Relaxed structures from a DFT study of an adlayer of tmeda on Co/Si-terminated CoSi(100)

They can include metastable forms and reference structures, such as a clean host or a free molecule. Learned potentials proposed many of the starting structures, and made any amorphous part.

A slab (C12Co64H32N4Si64), relaxed in rev-vdW-DF2 with the first 64 atoms held:
176
Lattice="12.4992 0 0 0 12.4992 0 0 0 27.5" pbc="T T F"
Co 0 2.219 6
Co 6.25 2.219 6
Co 3.125 5.344 6
Co 9.374 5.344 6
Co 0 8.469 6
Co 6.25 8.469 6
Co 3.125 11.594 6
Co 9.374 11.594 6
Si 0.983 0 6.055
Si 7.232 0 6.055
Si 4.107 3.125 6.055
Si 10.357 3.125 6.055
Si 0.983 6.25 6.055
Si 7.232 6.25 6.055
Si 4.107 9.374 6.055
Si 10.357 9.374 6.055
Si 4.687 0.58 6.874
Si 10.937 0.58 6.874
Co 2.468 1.562 6.929
Co 8.718 1.562 6.929
Si 1.562 3.704 6.874
Si 7.812 3.704 6.874
Co 5.593 4.687 6.929
Co 11.842 4.687 6.929
Si 4.687 6.829 6.874
Si 10.937 6.829 6.874
Co 2.468 7.812 6.929
Co 8.718 7.812 6.929
Si 1.562 9.954 6.874
Si 7.812 9.954 6.874
Co 5.593 10.937 6.929
Co 11.842 10.937 6.929
Co 4.687 2.468 8.21
Co 10.937 2.468 8.21
Co 1.562 5.593 8.21
Co 7.812 5.593 8.21
Co 4.687 8.718 8.21
Co 10.937 8.718 8.21
Co 1.562 11.842 8.21
Co 7.812 11.842 8.21
Si 0.58 1.562 8.264
Si 6.829 1.562 8.264
Si 3.704 4.687 8.264
Si 9.954 4.687 8.264
Si 0.58 7.812 8.264
Si 6.829 7.812 8.264
Si 3.704 10.937 8.264
Si 9.954 10.937 8.264
Co 5.344 0 9.138
Co 11.594 0 9.138
Si 3.125 0.983 9.084
Si 9.374 0.983 9.084
Co 2.219 3.125 9.138
Co 8.469 3.125 9.138
Si 0 4.107 9.084
Si 6.25 4.107 9.084
Co 5.344 6.25 9.138
Co 11.594 6.25 9.138
Si 3.125 7.232 9.084
Si 9.374 7.232 9.084
Co 2.219 9.374 9.138
Co 8.469 9.374 9.138
Si 0 10.357 9.084
Si 6.25 10.357 9.084
Co 0.01 2.206 10.428
Co 6.259 2.232 10.429
Co 3.143 5.342 10.429
Co 9.39 5.341 10.423
Co 0.009 8.482 10.429
Co 6.259 8.456 10.428
Co 3.14 11.591 10.423
Co 9.393 11.592 10.429
Si 0.987 0 10.485
Si 7.231 0.001 10.492
Si 4.107 3.126 10.51
Si 10.36 3.12 10.483
Si 7.236 6.25 10.485
Si 0.982 6.25 10.492
Si 4.11 9.37 10.483
Si 10.356 9.375 10.51
Si 4.694 0.571 11.294
Si 10.952 0.567 11.339
Co 2.49 1.528 11.314
Co 8.728 1.539 11.299
Si 1.564 3.696 11.282
Si 7.829 3.7 11.297
Co 11.861 4.656 11.299
Si 4.702 6.816 11.339
Si 10.943 6.821 11.294
Co 2.478 7.788 11.299
Co 8.739 7.778 11.314
Si 1.579 9.949 11.297
Si 7.814 9.946 11.282
Co 5.611 10.905 11.299
Co 5.601 4.692 11.355
Co 11.85 10.942 11.355
Co 4.714 2.459 12.638
Co 10.97 2.49 12.602
Co 1.624 5.613 12.609
Co 7.866 5.618 12.6
Co 4.721 8.74 12.602
Co 10.963 8.709 12.638
Co 1.616 11.867 12.6
Co 7.874 11.863 12.609
Si 0.588 1.52 12.798
Si 9.986 4.685 12.847
Si 6.838 7.769 12.798
Si 3.736 10.935 12.847
Si 6.867 1.55 12.86
Si 3.745 4.664 12.857
Si 0.618 7.8 12.86
Si 9.995 10.914 12.857
Si 9.438 0.969 13.446
Co 2.2 3.078 13.362
Co 8.467 3.088 13.41
Si 6.357 4.039 13.446
Si 0.101 4.063 13.45
Co 11.619 6.189 13.372
Si 3.188 7.218 13.446
Co 2.218 9.337 13.41
Co 8.45 9.327 13.362
Si 0.107 10.288 13.445
Si 6.351 10.312 13.45
Co 5.369 12.439 13.372
Si 3.216 0.9 13.543
Si 9.465 7.149 13.543
Co 5.35 6.171 13.594
Co 11.6 12.42 13.594
H 1.173 1.786 15.428
H 7.422 8.036 15.428
H 7.278 5.269 15.625
H 1.033 11.519 15.621
N 11.735 0.08 15.755
N 2.949 0.788 15.803
H 11.692 2.214 15.833
H 3.333 2.852 15.838
N 5.483 6.332 15.755
N 9.197 7.036 15.804
H 5.441 8.467 15.83
H 9.584 9.099 15.842
H 4.787 1.824 15.854
H 9.235 4.914 15.921
H 3.63 5.316 15.907
H 11.037 8.069 15.856
H 2.99 11.165 15.923
H 9.883 11.561 15.907
H 5.08 4.278 16.006
H 10.808 5.719 16.032
H 11.334 10.524 16.005
H 4.562 11.973 16.032
H 10.138 1.417 16.101
H 3.887 7.671 16.099
C 1.537 1.061 16.18
C 6.878 6.086 16.239
C 7.785 7.311 16.18
C 0.632 12.334 16.238
C 11.214 1.351 16.312
C 3.766 1.928 16.251
C 4.65 5.24 16.308
C 9.754 5.785 16.344
C 4.963 7.604 16.311
C 10.016 8.175 16.252
C 10.903 11.486 16.307
C 3.508 12.038 16.345
H 1.532 1.575 17.161
H 7.781 7.826 17.16
H 6.819 5.731 17.288
H 0.574 11.976 17.286
H 11.373 1.382 17.409
H 3.783 1.979 17.356
H 4.623 5.3 17.416
H 9.693 5.769 17.449
H 5.121 7.637 17.407
H 10.034 8.224 17.358
H 10.877 11.545 17.415
H 3.448 12.023 17.45

A slab (C18Co64H48N6Si64), relaxed in rev-vdW-DF2 with the first 64 atoms held:
200
Lattice="12.4992 0 0 0 12.4992 0 0 0 27.5" pbc="T T F"
Co 0 2.219 6
Co 6.25 2.219 6
Co 3.125 5.344 6
Co 9.374 5.344 6
Co 0 8.469 6
Co 6.25 8.469 6
Co 3.125 11.594 6
Co 9.374 11.594 6
Si 0.983 0 6.055
Si 7.232 0 6.055
Si 4.107 3.125 6.055
Si 10.357 3.125 6.055
Si 0.983 6.25 6.055
Si 7.232 6.25 6.055
Si 4.107 9.374 6.055
Si 10.357 9.374 6.055
Si 4.687 0.58 6.874
Si 10.937 0.58 6.874
Co 2.468 1.562 6.929
Co 8.718 1.562 6.929
Si 1.562 3.704 6.874
Si 7.812 3.704 6.874
Co 5.593 4.687 6.929
Co 11.842 4.687 6.929
Si 4.687 6.829 6.874
Si 10.937 6.829 6.874
Co 2.468 7.812 6.929
Co 8.718 7.812 6.929
Si 1.562 9.954 6.874
Si 7.812 9.954 6.874
Co 5.593 10.937 6.929
Co 11.842 10.937 6.929
Co 4.687 2.468 8.21
Co 10.937 2.468 8.21
Co 1.562 5.593 8.21
Co 7.812 5.593 8.21
Co 4.687 8.718 8.21
Co 10.937 8.718 8.21
Co 1.562 11.842 8.21
Co 7.812 11.842 8.21
Si 0.58 1.562 8.264
Si 6.829 1.562 8.264
Si 3.704 4.687 8.264
Si 9.954 4.687 8.264
Si 0.58 7.812 8.264
Si 6.829 7.812 8.264
Si 3.704 10.937 8.264
Si 9.954 10.937 8.264
Co 5.344 0 9.138
Co 11.594 0 9.138
Si 3.125 0.983 9.084
Si 9.374 0.983 9.084
Co 2.219 3.125 9.138
Co 8.469 3.125 9.138
Si 0 4.107 9.084
Si 6.25 4.107 9.084
Co 5.344 6.25 9.138
Co 11.594 6.25 9.138
Si 3.125 7.232 9.084
Si 9.374 7.232 9.084
Co 2.219 9.374 9.138
Co 8.469 9.374 9.138
Si 0 10.357 9.084
Si 6.25 10.357 9.084
Co 0.028 2.217 10.43
Co 6.267 2.217 10.425
Co 3.136 5.333 10.431
Co 9.386 5.333 10.432
Co 0.011 8.475 10.427
Co 6.263 8.461 10.43
Co 3.142 11.6 10.425
Co 9.385 11.595 10.434
Si 0.993 0.013 10.489
Si 4.111 3.125 10.487
Si 10.367 3.125 10.473
Si 0.984 6.246 10.484
Si 7.235 6.241 10.491
Si 4.112 9.373 10.486
Si 10.356 9.375 10.493
Si 7.228 12.49 10.502
Si 4.698 0.583 11.284
Si 10.983 0.568 11.302
Co 2.475 1.578 11.345
Co 8.716 1.563 11.306
Si 1.578 3.692 11.348
Si 7.835 3.688 11.338
Co 5.614 4.66 11.302
Co 11.862 4.657 11.304
Si 4.693 6.818 11.299
Si 10.945 6.814 11.296
Co 2.484 7.787 11.297
Co 8.733 7.779 11.313
Si 7.813 9.94 11.302
Si 1.574 9.953 11.287
Co 5.613 10.904 11.311
Co 11.848 10.937 11.34
Co 4.749 2.497 12.61
Co 10.998 2.47 12.581
Co 1.596 5.618 12.605
Co 7.85 5.6 12.621
Co 4.732 8.743 12.609
Co 10.973 8.719 12.612
Co 7.83 11.829 12.644
Co 1.597 11.867 12.604
Si 9.975 4.632 12.824
Si 3.714 4.657 12.806
Si 0.606 7.785 12.837
Si 6.844 7.793 12.835
Si 3.731 10.927 12.809
Si 9.972 10.877 12.821
Si 0.608 1.529 12.87
Si 6.864 1.551 12.864
Si 9.449 0.887 13.32
Si 3.221 0.937 13.445
Si 6.334 4.078 13.443
Co 5.32 6.198 13.418
Co 11.574 6.191 13.409
Si 3.218 7.202 13.446
Co 2.215 9.325 13.382
Co 8.463 9.299 13.405
Si 0.102 10.282 13.439
Co 5.333 12.468 13.368
Si 0.069 4.081 13.459
Si 9.465 7.156 13.451
Co 8.52 2.981 13.576
Co 2.216 3.086 13.618
Si 6.313 10.289 13.554
Co 11.544 12.39 13.561
H 11.337 2.145 15.346
H 1.412 5.984 15.5
H 8.524 9.227 15.476
H 1.017 0.542 15.625
H 3.845 5.23 15.589
H 4.027 10.925 15.604
N 11.448 0.069 15.688
H 8.895 0.773 15.74
H 4.61 2.817 15.703
H 4.093 9.14 15.744
N 8.808 2.854 15.77
H 10.544 4.085 15.792
H 6.258 8.048 15.77
N 5.967 10.125 15.822
H 9.646 11.442 15.847
N 2.631 3.522 15.914
H 0.843 8.19 15.869
H 6.864 2.043 15.995
H 9.005 4.942 15.985
H 10.55 8.169 16.018
H 0.652 11.358 15.984
H 7.563 11.496 16.03
H 5.943 12.214 15.954
C 10.96 1.439 16.1
H 3.418 1.562 16.096
H 6.958 3.826 16.095
C 4.522 10.084 16.112
H 11.132 10.533 16.108
C 0.335 12.389 16.183
C 9.433 1.579 16.259
C 3.717 2.598 16.302
C 9.553 4.031 16.264
C 3.087 4.884 16.316
C 10.639 11.493 16.306
C 7.456 2.888 16.375
H 0.571 3.76 16.357
C 1.979 5.922 16.446
C 6.583 8.9 16.397
C 6.527 11.372 16.366
H 1.216 2.115 16.532
C 8.103 8.934 16.476
C 1.433 3.169 16.692
N 2.502 7.253 16.756
N 8.684 7.646 16.834
C 1.395 8.198 16.822
C 10.13 7.775 16.957
H 1.78 9.217 16.988
H 11.428 1.683 17.073
H 10.582 6.788 17.139
H 1.262 5.622 17.247
H 8.429 9.72 17.201
H 4.362 10.167 17.205
H 0.391 0.095 17.272
H 9.189 1.482 17.338
H 3.592 4.774 17.298
H 3.949 2.708 17.383
H 9.664 3.986 17.368
H 6.162 8.76 17.411
H 10.551 11.64 17.402
H 7.525 2.825 17.482
H 6.476 11.386 17.472
H 0.685 7.954 17.649
H 1.598 3.339 17.777
H 10.421 8.453 17.796
H 4.204 6.721 17.898
H 7.056 6.808 17.893
C 8.112 7.072 18.044
C 3.26 7.276 18
H 8.655 6.15 18.293
H 3.506 8.315 18.258
H 2.685 6.84 18.852
H 8.184 7.758 18.922

A slab (C18Co64H48N6Si64), relaxed in rev-vdW-DF2 with the first 64 atoms held:
200
Lattice="12.4992 0 0 0 12.4992 0 0 0 27.5" pbc="T T F"
Co 0 2.219 6
Co 6.25 2.219 6
Co 3.125 5.344 6
Co 9.374 5.344 6
Co 0 8.469 6
Co 6.25 8.469 6
Co 3.125 11.594 6
Co 9.374 11.594 6
Si 0.983 0 6.055
Si 7.232 0 6.055
Si 4.107 3.125 6.055
Si 10.357 3.125 6.055
Si 0.983 6.25 6.055
Si 7.232 6.25 6.055
Si 4.107 9.374 6.055
Si 10.357 9.374 6.055
Si 4.687 0.58 6.874
Si 10.937 0.58 6.874
Co 2.468 1.562 6.929
Co 8.718 1.562 6.929
Si 1.562 3.704 6.874
Si 7.812 3.704 6.874
Co 5.593 4.687 6.929
Co 11.842 4.687 6.929
Si 4.687 6.829 6.874
Si 10.937 6.829 6.874
Co 2.468 7.812 6.929
Co 8.718 7.812 6.929
Si 1.562 9.954 6.874
Si 7.812 9.954 6.874
Co 5.593 10.937 6.929
Co 11.842 10.937 6.929
Co 4.687 2.468 8.21
Co 10.937 2.468 8.21
Co 1.562 5.593 8.21
Co 7.812 5.593 8.21
Co 4.687 8.718 8.21
Co 10.937 8.718 8.21
Co 1.562 11.842 8.21
Co 7.812 11.842 8.21
Si 0.58 1.562 8.264
Si 6.829 1.562 8.264
Si 3.704 4.687 8.264
Si 9.954 4.687 8.264
Si 0.58 7.812 8.264
Si 6.829 7.812 8.264
Si 3.704 10.937 8.264
Si 9.954 10.937 8.264
Co 5.344 0 9.138
Co 11.594 0 9.138
Si 3.125 0.983 9.084
Si 9.374 0.983 9.084
Co 2.219 3.125 9.138
Co 8.469 3.125 9.138
Si 0 4.107 9.084
Si 6.25 4.107 9.084
Co 5.344 6.25 9.138
Co 11.594 6.25 9.138
Si 3.125 7.232 9.084
Si 9.374 7.232 9.084
Co 2.219 9.374 9.138
Co 8.469 9.374 9.138
Si 0 10.357 9.084
Si 6.25 10.357 9.084
Co 0.012 2.209 10.428
Co 6.259 2.218 10.429
Co 3.142 5.342 10.427
Co 9.394 5.34 10.417
Co 0.018 8.48 10.429
Co 6.262 8.471 10.433
Co 3.145 11.59 10.427
Co 9.392 11.586 10.424
Si 4.109 3.126 10.487
Si 10.361 3.123 10.48
Si 0.984 6.25 10.487
Si 7.236 6.25 10.477
Si 4.113 9.378 10.493
Si 10.365 9.379 10.493
Si 0.987 12.497 10.485
Si 7.232 12.491 10.482
Si 4.703 0.563 11.341
Si 10.952 0.564 11.333
Co 2.481 1.536 11.303
Co 8.726 1.527 11.289
Si 1.564 3.693 11.296
Si 7.828 3.689 11.284
Co 5.597 4.691 11.338
Co 11.857 4.664 11.306
Si 4.707 6.813 11.341
Si 10.948 6.819 11.3
Co 2.484 7.787 11.306
Co 8.737 7.78 11.301
Si 1.58 9.947 11.301
Si 7.827 9.938 11.294
Co 5.598 10.944 11.352
Co 11.854 10.948 11.353
Co 4.708 2.474 12.605
Co 10.96 2.48 12.59
Co 1.614 5.613 12.604
Co 7.867 5.598 12.576
Co 4.717 8.723 12.611
Co 10.98 8.734 12.607
Co 7.863 11.849 12.602
Co 1.617 11.862 12.607
Si 0.577 1.52 12.817
Si 6.831 1.5 12.81
Si 3.731 4.662 12.827
Si 6.839 7.748 12.814
Si 0.611 7.795 12.849
Si 3.738 10.918 12.85
Si 9.982 10.91 12.829
Si 9.983 4.661 12.859
Si 9.422 0.947 13.428
Si 3.181 0.954 13.448
Co 2.189 3.074 13.412
Co 8.45 3.06 13.392
Si 6.355 4.018 13.419
Co 11.589 6.197 13.411
Co 2.216 9.328 13.417
Co 8.451 9.305 13.4
Si 6.35 10.278 13.448
Si 0.087 4.075 13.455
Si 3.196 7.194 13.454
Si 9.48 7.184 13.453
Si 0.102 10.302 13.465
Co 5.363 6.119 13.609
Co 5.338 12.387 13.631
Co 11.57 12.411 13.615
H 3.27 4.515 15.467
H 7.673 6.927 15.537
H 9.834 10.375 15.458
H 6.577 1.939 15.578
H 12.409 2.205 15.557
H 3.745 10.366 15.626
N 11.65 0.238 15.745
H 4.803 2.136 15.683
H 10.639 2.111 15.697
H 7.511 5.169 15.742
N 5.675 6.249 15.741
H 5.798 8.354 15.703
N 5.487 0.132 15.794
H 1.26 0.27 15.754
H 7.569 12.321 15.795
H 4.173 7.725 16.02
H 3.419 0.263 16.142
C 5.664 1.577 16.073
C 11.584 1.686 16.057
C 7.12 6.142 16.065
H 1.935 9.156 16.102
H 0.564 11.183 16.112
H 9.608 0.115 16.194
H 2.049 2.833 16.243
C 5.236 7.572 16.231
H 8.257 9.051 16.236
H 6.632 10.87 16.183
H 5.492 4.228 16.256
C 6.689 11.953 16.337
C 0.446 12.255 16.281
C 3.509 5.02 16.418
H 2.978 5.999 16.386
H 11.327 10.07 16.352
C 10.355 10.61 16.402
C 5.018 5.178 16.543
C 10.536 12.118 16.517
C 3.959 10.741 16.642
C 4.279 12.229 16.576
H 0.967 4.087 16.92
H 9.546 8.05 16.966
H 4.829 10.168 17.032
C 1.841 3.433 17.146
H 5.747 1.744 17.165
H 11.667 1.832 17.151
H 7.264 6.259 17.157
C 8.844 8.897 17.157
C 2.11 9.261 17.189
H 5.418 7.656 17.322
H 6.8 12.165 17.419
H 0.517 12.466 17.366
N 3.029 4.182 17.518
H 2.69 8.375 17.535
N 9.529 10.129 17.51
N 2.773 10.524 17.474
H 4.419 0.119 17.605
H 5.276 5.359 17.607
H 10.688 12.387 17.582
H 1.132 9.233 17.698
H 1.561 2.751 17.964
H 8.162 8.603 17.97
H 1.966 5.688 18.605
H 11.069 9.15 18.627
C 2.794 4.952 18.731
C 10.298 9.949 18.733
C 3.048 10.637 18.898
H 3.698 5.505 19.021
H 10.81 10.88 19.013
H 3.464 11.622 19.145
H 3.766 9.858 19.252
H 2.112 10.515 19.462
H 2.531 4.275 19.557
H 9.626 9.67 19.558

A slab (C18Co64H48N6Si64), relaxed in rev-vdW-DF2 with the first 64 atoms held:
200
Lattice="12.4992 0 0 0 12.4992 0 0 0 27.5" pbc="T T F"
Co 0 2.219 6
Co 6.25 2.219 6
Co 3.125 5.344 6
Co 9.374 5.344 6
Co 0 8.469 6
Co 6.25 8.469 6
Co 3.125 11.594 6
Co 9.374 11.594 6
Si 0.983 0 6.055
Si 7.232 0 6.055
Si 4.107 3.125 6.055
Si 10.357 3.125 6.055
Si 0.983 6.25 6.055
Si 7.232 6.25 6.055
Si 4.107 9.374 6.055
Si 10.357 9.374 6.055
Si 4.687 0.58 6.874
Si 10.937 0.58 6.874
Co 2.468 1.562 6.929
Co 8.718 1.562 6.929
Si 1.562 3.704 6.874
Si 7.812 3.704 6.874
Co 5.593 4.687 6.929
Co 11.842 4.687 6.929
Si 4.687 6.829 6.874
Si 10.937 6.829 6.874
Co 2.468 7.812 6.929
Co 8.718 7.812 6.929
Si 1.562 9.954 6.874
Si 7.812 9.954 6.874
Co 5.593 10.937 6.929
Co 11.842 10.937 6.929
Co 4.687 2.468 8.21
Co 10.937 2.468 8.21
Co 1.562 5.593 8.21
Co 7.812 5.593 8.21
Co 4.687 8.718 8.21
Co 10.937 8.718 8.21
Co 1.562 11.842 8.21
Co 7.812 11.842 8.21
Si 0.58 1.562 8.264
Si 6.829 1.562 8.264
Si 3.704 4.687 8.264
Si 9.954 4.687 8.264
Si 0.58 7.812 8.264
Si 6.829 7.812 8.264
Si 3.704 10.937 8.264
Si 9.954 10.937 8.264
Co 5.344 0 9.138
Co 11.594 0 9.138
Si 3.125 0.983 9.084
Si 9.374 0.983 9.084
Co 2.219 3.125 9.138
Co 8.469 3.125 9.138
Si 0 4.107 9.084
Si 6.25 4.107 9.084
Co 5.344 6.25 9.138
Co 11.594 6.25 9.138
Si 3.125 7.232 9.084
Si 9.374 7.232 9.084
Co 2.219 9.374 9.138
Co 8.469 9.374 9.138
Si 0 10.357 9.084
Si 6.25 10.357 9.084
Co 0.012 2.22 10.43
Co 6.265 2.227 10.43
Co 3.145 5.336 10.424
Co 9.394 5.343 10.427
Co 0.008 8.47 10.43
Co 6.266 8.458 10.428
Co 3.14 11.588 10.421
Co 9.39 11.59 10.428
Si 0.985 0 10.481
Si 4.114 3.124 10.495
Si 10.363 3.13 10.489
Si 0.983 6.245 10.477
Si 7.237 6.25 10.486
Si 4.114 9.371 10.477
Si 10.357 9.377 10.491
Si 7.233 12.497 10.489
Si 4.695 0.567 11.305
Si 10.951 0.564 11.337
Co 2.49 1.527 11.305
Co 8.731 1.537 11.303
Si 1.579 3.688 11.288
Si 7.833 3.699 11.294
Co 5.606 4.692 11.344
Co 11.847 4.696 11.343
Si 4.708 6.81 11.332
Si 10.952 6.815 11.341
Co 2.475 7.785 11.284
Co 8.73 7.785 11.311
Si 1.574 9.946 11.286
Si 7.819 9.94 11.3
Co 5.611 10.91 11.306
Co 11.842 10.945 11.341
Co 4.726 2.479 12.616
Co 10.965 2.476 12.603
Co 1.614 5.604 12.591
Co 7.868 5.614 12.609
Co 4.711 8.724 12.586
Co 10.958 8.726 12.609
Co 1.61 11.854 12.594
Co 7.869 11.862 12.612
Si 0.588 1.499 12.796
Si 3.726 4.65 12.821
Si 0.584 7.76 12.798
Si 6.821 7.76 12.842
Si 3.726 10.915 12.835
Si 9.98 10.91 12.85
Si 6.861 1.539 12.853
Si 9.992 4.674 12.857
Si 9.44 0.952 13.446
Co 2.201 3.057 13.394
Co 8.469 3.079 13.409
Si 0.105 4.03 13.426
Si 6.365 4.04 13.437
Si 3.164 7.194 13.41
Co 2.198 9.316 13.397
Co 8.439 9.318 13.421
Si 0.098 10.282 13.422
Si 6.352 10.318 13.446
Co 5.336 12.437 13.413
Si 3.216 0.935 13.48
Si 9.44 7.2 13.459
Co 5.301 6.139 13.613
Co 11.605 6.141 13.618
Co 11.59 12.386 13.614
H 4.61 8.975 15.185
H 0.537 1.825 15.542
H 0.523 8.134 15.531
H 11.29 2.18 15.607
H 10.236 4.163 15.648
H 11.267 8.419 15.647
H 1.412 5.984 15.743
H 10.131 10.428 15.656
N 11.782 0.131 15.772
N 5.253 6.158 15.777
N 11.846 6.39 15.789
H 7.175 7.068 15.844
H 1.339 12.156 15.796
H 5.242 4.031 15.882
H 3.63 4.783 15.864
C 12.088 1.556 16.027
H 8.493 2.778 16.019
H 7.183 5.304 15.96
C 12.1 7.825 16.042
H 9.713 0.392 16.094
H 3.416 7.106 16.103
H 2.561 9.859 16.116
H 4.628 11.377 16.059
H 0.418 4.58 16.162
H 9.787 6.591 16.166
C 4.919 8.66 16.205
H 6.015 8.728 16.238
H 8.515 8.901 16.234
H 0.275 10.785 16.166
C 4.655 4.882 16.251
C 0.528 5.66 16.308
C 6.648 6.206 16.27
C 0.422 11.859 16.322
C 4.457 7.231 16.446
C 10.641 6.045 16.599
C 10.545 12.337 16.558
C 10.296 4.566 16.674
C 10.171 10.87 16.667
C 4.935 10.916 17.028
H 6.035 10.879 17.04
H 12.173 1.734 17.118
C 8.509 3.01 17.101
H 12.207 8.004 17.132
C 2.925 9.619 17.15
H 11.094 4.007 17.215
N 4.379 9.576 17.212
H 10.949 10.32 17.249
N 9.001 4.36 17.313
C 8.538 9.262 17.278
N 8.863 10.678 17.291
H 4.637 4.862 17.359
H 0.667 5.878 17.387
H 6.661 6.268 17.377
H 2.488 8.655 17.447
H 0.53 12.063 17.407
H 7.478 2.923 17.481
H 4.479 7.039 17.54
H 10.705 0.253 17.573
H 9.13 2.24 17.616
H 10.812 6.441 17.62
H 7.55 9.098 17.734
H 9.282 8.65 17.844
H 2.549 10.39 17.839
H 4.592 11.571 17.844
C 8.796 11.2 18.649
C 8.997 4.694 18.727
H 8.899 12.293 18.657
H 9.234 5.756 18.885
H 7.996 4.509 19.143
H 7.816 10.953 19.082
H 9.728 4.083 19.31
H 9.585 10.767 19.311

A slab (C18Co64H48N6Si64), relaxed in rev-vdW-DF2 with the first 64 atoms held:
200
Lattice="12.4992 0 0 0 12.4992 0 0 0 27.5" pbc="T T F"
Co 0 2.219 6
Co 6.25 2.219 6
Co 3.125 5.344 6
Co 9.374 5.344 6
Co 0 8.469 6
Co 6.25 8.469 6
Co 3.125 11.594 6
Co 9.374 11.594 6
Si 0.983 0 6.055
Si 7.232 0 6.055
Si 4.107 3.125 6.055
Si 10.357 3.125 6.055
Si 0.983 6.25 6.055
Si 7.232 6.25 6.055
Si 4.107 9.374 6.055
Si 10.357 9.374 6.055
Si 4.687 0.58 6.874
Si 10.937 0.58 6.874
Co 2.468 1.562 6.929
Co 8.718 1.562 6.929
Si 1.562 3.704 6.874
Si 7.812 3.704 6.874
Co 5.593 4.687 6.929
Co 11.842 4.687 6.929
Si 4.687 6.829 6.874
Si 10.937 6.829 6.874
Co 2.468 7.812 6.929
Co 8.718 7.812 6.929
Si 1.562 9.954 6.874
Si 7.812 9.954 6.874
Co 5.593 10.937 6.929
Co 11.842 10.937 6.929
Co 4.687 2.468 8.21
Co 10.937 2.468 8.21
Co 1.562 5.593 8.21
Co 7.812 5.593 8.21
Co 4.687 8.718 8.21
Co 10.937 8.718 8.21
Co 1.562 11.842 8.21
Co 7.812 11.842 8.21
Si 0.58 1.562 8.264
Si 6.829 1.562 8.264
Si 3.704 4.687 8.264
Si 9.954 4.687 8.264
Si 0.58 7.812 8.264
Si 6.829 7.812 8.264
Si 3.704 10.937 8.264
Si 9.954 10.937 8.264
Co 5.344 0 9.138
Co 11.594 0 9.138
Si 3.125 0.983 9.084
Si 9.374 0.983 9.084
Co 2.219 3.125 9.138
Co 8.469 3.125 9.138
Si 0 4.107 9.084
Si 6.25 4.107 9.084
Co 5.344 6.25 9.138
Co 11.594 6.25 9.138
Si 3.125 7.232 9.084
Si 9.374 7.232 9.084
Co 2.219 9.374 9.138
Co 8.469 9.374 9.138
Si 0 10.357 9.084
Si 6.25 10.357 9.084
Co 0.01 2.208 10.429
Co 6.258 2.219 10.428
Co 3.141 5.342 10.427
Co 9.394 5.34 10.418
Co 0.019 8.479 10.427
Co 6.265 8.474 10.435
Co 3.146 11.591 10.427
Co 9.391 11.584 10.426
Si 4.109 3.128 10.486
Si 10.36 3.121 10.482
Si 0.984 6.248 10.488
Si 7.236 6.252 10.478
Si 4.115 9.379 10.492
Si 10.365 9.378 10.491
Si 0.986 12.498 10.484
Si 7.232 12.49 10.482
Si 4.702 0.566 11.338
Si 10.954 0.561 11.332
Co 2.477 1.538 11.302
Co 8.723 1.529 11.285
Si 1.561 3.691 11.299
Si 7.826 3.692 11.284
Co 5.596 4.694 11.339
Co 11.857 4.66 11.308
Si 4.707 6.815 11.339
Si 10.951 6.819 11.296
Co 2.484 7.786 11.304
Co 8.735 7.786 11.302
Si 1.585 9.948 11.294
Si 7.831 9.937 11.308
Co 11.853 10.943 11.346
Co 5.6 10.947 11.356
Co 4.706 2.478 12.601
Co 10.961 2.475 12.595
Co 1.612 5.609 12.605
Co 7.865 5.601 12.578
Co 4.719 8.726 12.609
Co 10.983 8.732 12.603
Co 7.861 11.85 12.606
Co 1.619 11.863 12.605
Si 0.575 1.515 12.833
Si 6.829 1.507 12.81
Si 3.73 4.664 12.826
Si 6.84 7.755 12.815
Si 9.979 10.898 12.838
Si 9.984 4.658 12.861
Si 0.615 7.792 12.852
Si 3.74 10.921 12.85
Si 9.417 0.945 13.411
Si 3.176 0.957 13.44
Co 2.185 3.074 13.416
Co 8.447 3.062 13.391
Si 6.354 4.026 13.423
Co 11.589 6.196 13.406
Si 9.476 7.177 13.434
Co 2.221 9.328 13.411
Co 8.456 9.3 13.435
Si 0.115 10.296 13.439
Si 0.083 4.071 13.464
Si 3.194 7.196 13.451
Si 6.347 10.286 13.457
Co 5.361 6.13 13.607
Co 5.331 12.402 13.626
Co 11.568 12.393 13.606
H 3.283 4.557 15.436
H 6.46 2.035 15.574
H 11.824 2.207 15.625
H 7.641 7.039 15.579
H 3.714 10.365 15.628
H 4.681 2.171 15.666
H 7.531 5.266 15.739
N 5.664 6.297 15.745
H 5.781 8.4 15.703
H 11.632 9.952 15.685
N 11.557 0.105 15.754
N 5.434 0.191 15.786
H 9.648 11.708 15.795
H 7.527 12.494 15.841
H 1.092 0.628 15.861
H 10.142 1.695 15.873
H 11.159 7.717 15.972
H 4.15 7.769 15.985
H 0.797 11.387 16.013
H 3.356 0.245 16.093
C 11.184 1.486 16.15
C 5.557 1.642 16.063
C 7.108 6.22 16.08
H 1.97 2.925 16.159
C 5.208 7.618 16.22
H 1.92 9.15 16.174
H 6.659 10.981 16.16
H 5.494 4.277 16.27
C 6.653 12.061 16.345
C 0.42 12.374 16.294
C 3.499 5.058 16.394
H 2.969 6.037 16.352
C 10.563 11.687 16.406
C 5.007 5.223 16.546
C 4.228 12.249 16.55
C 11.037 10.248 16.568
C 3.96 10.752 16.632
N 9.946 9.285 16.679
C 10.509 7.949 16.831
H 0.927 4.2 16.853
H 9.705 7.201 16.864
H 4.864 10.208 16.984
C 1.776 3.511 17.075
H 11.305 1.603 17.245
H 5.623 1.813 17.155
H 7.236 6.316 17.178
H 5.367 7.705 17.315
C 2.156 9.239 17.25
H 10.325 12.108 17.403
H 6.715 12.256 17.436
H 0.426 12.468 17.397
N 2.986 4.215 17.475
H 2.766 8.356 17.547
H 11.709 10.173 17.456
N 2.82 10.506 17.52
H 4.332 0.156 17.576
H 5.249 5.415 17.612
H 8.573 10.567 17.646
H 11.11 7.859 17.766
H 8.236 8.828 17.8
H 1.213 9.19 17.817
C 9.037 9.581 17.778
H 1.466 2.823 17.876
H 1.95 5.735 18.57
C 2.754 4.971 18.697
H 9.554 9.567 18.767
C 3.172 10.595 18.928
H 3.669 5.492 19.013
H 3.906 9.81 19.23
H 3.605 11.576 19.168
H 2.455 4.29 19.507
H 2.268 10.467 19.542
